Relaxed crystal structures

Sr2CdWO6 (I4/m), relaxed in r2SCANh:
{"group": "I4/m", "cell": {"a": 5.712, "c": 8.304}, "sites": [["Sr", "4d", 0, 0.5, 0.25], ["Cd", "2a", 0, 0, 0], ["W", "2b", 0, 0, 0.5], ["O", "4e", 0, 0, 0.2693], ["O", "8h", 0.2089, 0.3354, 0]]}

Ba2CdWO6 (Fm-3m), relaxed in r2SCANh:
{"group": "Fm-3m", "cell": {"a": 8.343}, "sites": [["Ba", "8c", 0.25, 0.25, 0.25], ["Cd", "4a", 0, 0, 0], ["W", "4b", 0.5, 0.5, 0.5], ["O", "24e", 0.2706, 0, 0]]}

Ra2CdWO6 (Fm-3m), relaxed in r2SCANh:
{"group": "Fm-3m", "cell": {"a": 8.437}, "sites": [["Ra", "8c", 0.25, 0.25, 0.25], ["Cd", "4a", 0, 0, 0], ["W", "4b", 0.5, 0.5, 0.5], ["O", "24e", 0.2722, 0, 0]]}

Ba2HgWO6 (Fm-3m), relaxed in r2SCANh:
{"group": "Fm-3m", "cell": {"a": 8.436}, "sites": [["Ba", "8c", 0.25, 0.25, 0.25], ["Hg", "4a", 0, 0, 0], ["W", "4b", 0.5, 0.5, 0.5], ["O", "24e", 0.2736, 0, 0]]}

Ra2HgWO6 (Fm-3m), relaxed in r2SCANh:
{"group": "Fm-3m", "cell": {"a": 8.523}, "sites": [["Ra", "8c", 0.25, 0.25, 0.25], ["Hg", "4a", 0, 0, 0], ["W", "4b", 0.5, 0.5, 0.5], ["O", "24e", 0.2751, 0, 0]]}

Ra2HgWO6 (I4/m), relaxed in r2SCANh:
{"group": "I4/m", "cell": {"a": 6.023, "c": 8.534}, "sites": [["Ra", "4d", 0, 0.5, 0.25], ["Hg", "2a", 0, 0, 0], ["W", "2b", 0, 0, 0.5], ["O", "4e", 0, 0, 0.2754], ["O", "8h", 0.2658, 0.2845, 0]]}

Ra2HgWO6 (R-3), relaxed in r2SCANh:
{"group": "R-3", "cell": {"a": 6.028, "c": 14.753}, "sites": [["Ra", "6c", 0, 0, 0.25], ["Hg", "3a", 0, 0, 0], ["W", "3b", 0, 0, 0.5], ["O", "18f", 0.1937, 0.367, 0.0916]]}

Ra2CdWO6 (P-3m1), relaxed in r2SCANh:
{"group": "P-3m1", "cell": {"a": 5.999, "c": 5.625}, "sites": [["Ra", "2d", "1/3", "2/3", 0.6866], ["Cd", "1a", 0, 0, 0], ["W", "1b", 0, 0, 0.5], ["O", "6i", 0.1509, 0.8491, 0.3008]]}

Ra2CdWO6 (I-42m), relaxed in r2SCANh:
{"group": "I-42m", "cell": {"a": 5.689, "c": 11.873}, "sites": [["Ra", "4d", 0, 0.5, 0.25], ["Cd", "2a", 0, 0, 0], ["W", "2b", 0, 0, 0.5], ["O", "4e", 0, 0, 0.174], ["O", "8i", 0.1803, 0.1803, 0.4151]]}
